Relaxed structures: Fm-3m NaBr(110) on Cmme Pb2OClF(001)

3 cells of NaBr(110) on 2 of Pb2OClF(001), with [001] along [100]; the film is strained by −0.2% and −2.8% in the plane and +0.9% along its normal. The learned potential PET-MAD placed the film on the substrate, for up to three pairs of terminations. DFT then relaxed up to 6 Å on each side of the interface, with the rest of the substrate held and the rest of the film rigid, and the same atoms of each slab alone.

The interface (27 Br, 16 Cl, 16 F, 27 Na, 16 O and 32 Pb atoms), relaxed in r2SCAN+rVV10:
134
Lattice="5.7265 0 0 0 12.4674 0 0 0 56" pbc="T T F"
F 4.326 6.215 7.48
F 1.463 12.449 7.48
Pb 2.742 1.283 8.875
Pb 2.991 4.951 8.876
Pb 5.606 7.517 8.875
Pb 0.128 11.185 8.876
Cl 0.001 3.12 9.003
Cl 2.865 9.353 9.003
O 4.295 0 10.067
O 1.431 6.234 10.067
O 1.432 0.002 10.228
O 4.295 6.236 10.228
Pb 5.677 1.301 11.443
Cl 2.869 3.129 11.416
Pb 0.049 4.931 11.442
Pb 2.814 7.535 11.443
Cl 0.006 9.363 11.416
Pb 2.912 11.165 11.442
F 1.432 0 13.063
F 4.295 0 13.063
F 1.432 6.234 13.063
F 4.295 6.234 13.063
Pb 2.863 1.303 14.658
Cl 0 3.117 14.651
Pb 2.863 4.931 14.658
Pb 0 7.536 14.658
Cl 2.863 9.35 14.651
Pb 0 11.165 14.658
O 1.432 0 15.93
O 4.295 0 15.93
O 1.432 6.234 15.93
O 4.295 6.234 15.93
Pb 0 1.303 17.202
Cl 2.863 3.117 17.21
Pb 0 4.931 17.202
Pb 2.863 7.536 17.202
Cl 0 9.35 17.21
Pb 2.863 11.165 17.202
F 1.432 0 18.798
F 4.295 0 18.798
F 1.432 6.234 18.798
F 4.295 6.234 18.798
Pb 2.863 1.303 20.393
Cl 0 3.117 20.386
Pb 2.863 4.931 20.393
Pb 0 7.536 20.393
Cl 2.863 9.35 20.386
Pb 0 11.165 20.393
O 1.432 0 21.665
O 4.295 0 21.665
O 1.432 6.234 21.665
O 4.295 6.234 21.665
Pb 0 1.303 22.937
Cl 2.863 3.117 22.945
Pb 0 4.931 22.937
Pb 2.863 7.536 22.937
Cl 0 9.35 22.945
Pb 2.863 11.165 22.937
F 1.432 0 24.532
F 4.295 0 24.532
F 1.432 6.234 24.532
F 4.295 6.234 24.532
Pb 2.851 4.94 26.136
Pb 0.006 7.553 26.115
Cl 2.877 9.303 26.109
Pb 0.005 11.151 26.125
Pb 2.845 1.266 26.175
Cl 0.021 3.146 26.325
O 4.298 6.252 27.385
O 4.299 12.42 27.385
O 1.44 6.253 27.452
O 1.431 12.426 27.471
Cl 5.667 9.333 28.532
Cl 3.009 3.13 28.634
Pb 5.649 4.995 28.727
Pb 2.867 7.505 28.655
Pb 2.855 11.135 28.653
Pb 5.621 1.178 28.827
F 3.768 0.286 30.041
F 3.775 5.865 30.184
Na 3.356 3.849 31.34
Br 0.972 7.318 31.518
Br 0.9 11.692 31.454
Br 0.532 3.319 31.673
Na 3.872 7.299 31.876
Na 3.776 11.826 31.973
Na 0.878 9.531 33.559
Na 0.772 1.294 33.698
Br 3.735 9.545 33.688
Na 0.768 5.351 33.751
Br 3.623 1.353 33.852
Br 3.628 5.37 33.878
Br 0.794 7.514 35.815
Br 0.798 11.61 35.786
Br 0.786 3.33 35.905
Na 3.651 3.33 35.92
Na 3.656 7.497 35.884
Na 3.661 11.668 35.857
Na 0.792 1.258 37.965
Br 3.655 1.258 37.965
Na 0.792 5.413 37.965
Br 3.655 5.413 37.965
Na 0.792 9.569 37.965
Br 3.655 9.569 37.965
Br 0.792 3.336 40.066
Na 3.655 3.336 40.066
Br 0.792 7.491 40.066
Na 3.655 7.491 40.066
Br 0.792 11.647 40.066
Na 3.655 11.647 40.066
Na 0.792 1.258 42.167
Br 3.655 1.258 42.167
Na 0.792 5.413 42.167
Br 3.655 5.413 42.167
Na 0.792 9.569 42.167
Br 3.655 9.569 42.167
Na 3.655 3.337 44.227
Na 3.655 7.493 44.227
Na 3.655 11.648 44.227
Br 0.792 3.335 44.287
Br 0.792 7.491 44.287
Br 0.792 11.647 44.287
Br 3.655 1.259 46.322
Br 3.655 5.414 46.322
Br 3.655 9.57 46.322
Na 0.792 1.261 46.474
Na 0.792 5.416 46.474
Na 0.792 9.572 46.474
Na 3.652 3.337 48.276
Na 3.652 7.493 48.276
Na 3.652 11.648 48.276
Br 0.792 3.335 48.527
Br 0.792 7.491 48.527
Br 0.792 11.647 48.527

The strained slab of Fm-3m NaBr(110) alone (27 Br and 27 Na atoms), relaxed in r2SCAN+rVV10:
54
Lattice="5.7265 0 0 0 12.4674 0 0 0 30.24" pbc="T T F"
Br 0.78 3.326 6.662
Br 0.788 7.484 6.658
Br 0.785 11.64 6.664
Na 3.641 3.333 6.909
Na 3.65 7.49 6.908
Na 3.645 11.646 6.91
Na 0.783 1.253 8.718
Na 0.786 5.409 8.71
Na 0.787 9.564 8.711
Br 3.646 1.256 8.866
Br 3.647 5.411 8.864
Br 3.65 9.567 8.865
Br 0.785 3.332 10.902
Br 0.785 7.487 10.901
Br 0.786 11.644 10.904
Na 3.649 3.334 10.956
Na 3.648 7.49 10.956
Na 3.649 11.645 10.956
Na 0.787 1.254 13.02
Br 3.65 1.254 13.02
Na 0.787 5.41 13.02
Br 3.65 5.41 13.02
Na 0.787 9.566 13.02
Br 3.65 9.566 13.02
Br 0.787 3.332 15.121
Na 3.65 3.332 15.121
Br 0.787 7.488 15.121
Na 3.65 7.488 15.121
Br 0.787 11.644 15.121
Na 3.65 11.644 15.121
Na 0.787 1.254 17.222
Br 3.65 1.254 17.222
Na 0.787 5.41 17.222
Br 3.65 5.41 17.222
Na 0.787 9.566 17.222
Br 3.65 9.566 17.222
Br 0.787 3.332 19.342
Na 3.649 3.334 19.283
Br 0.787 7.488 19.342
Na 3.649 7.49 19.283
Br 0.787 11.643 19.342
Na 3.649 11.645 19.283
Br 3.649 1.256 21.377
Br 3.649 5.411 21.377
Br 3.649 9.567 21.377
Na 0.786 1.257 21.529
Na 0.786 5.413 21.529
Na 0.786 9.569 21.529
Na 3.647 3.334 23.331
Na 3.647 7.489 23.331
Na 3.647 11.645 23.331
Br 0.786 3.332 23.582
Br 0.786 7.488 23.582
Br 0.786 11.643 23.582
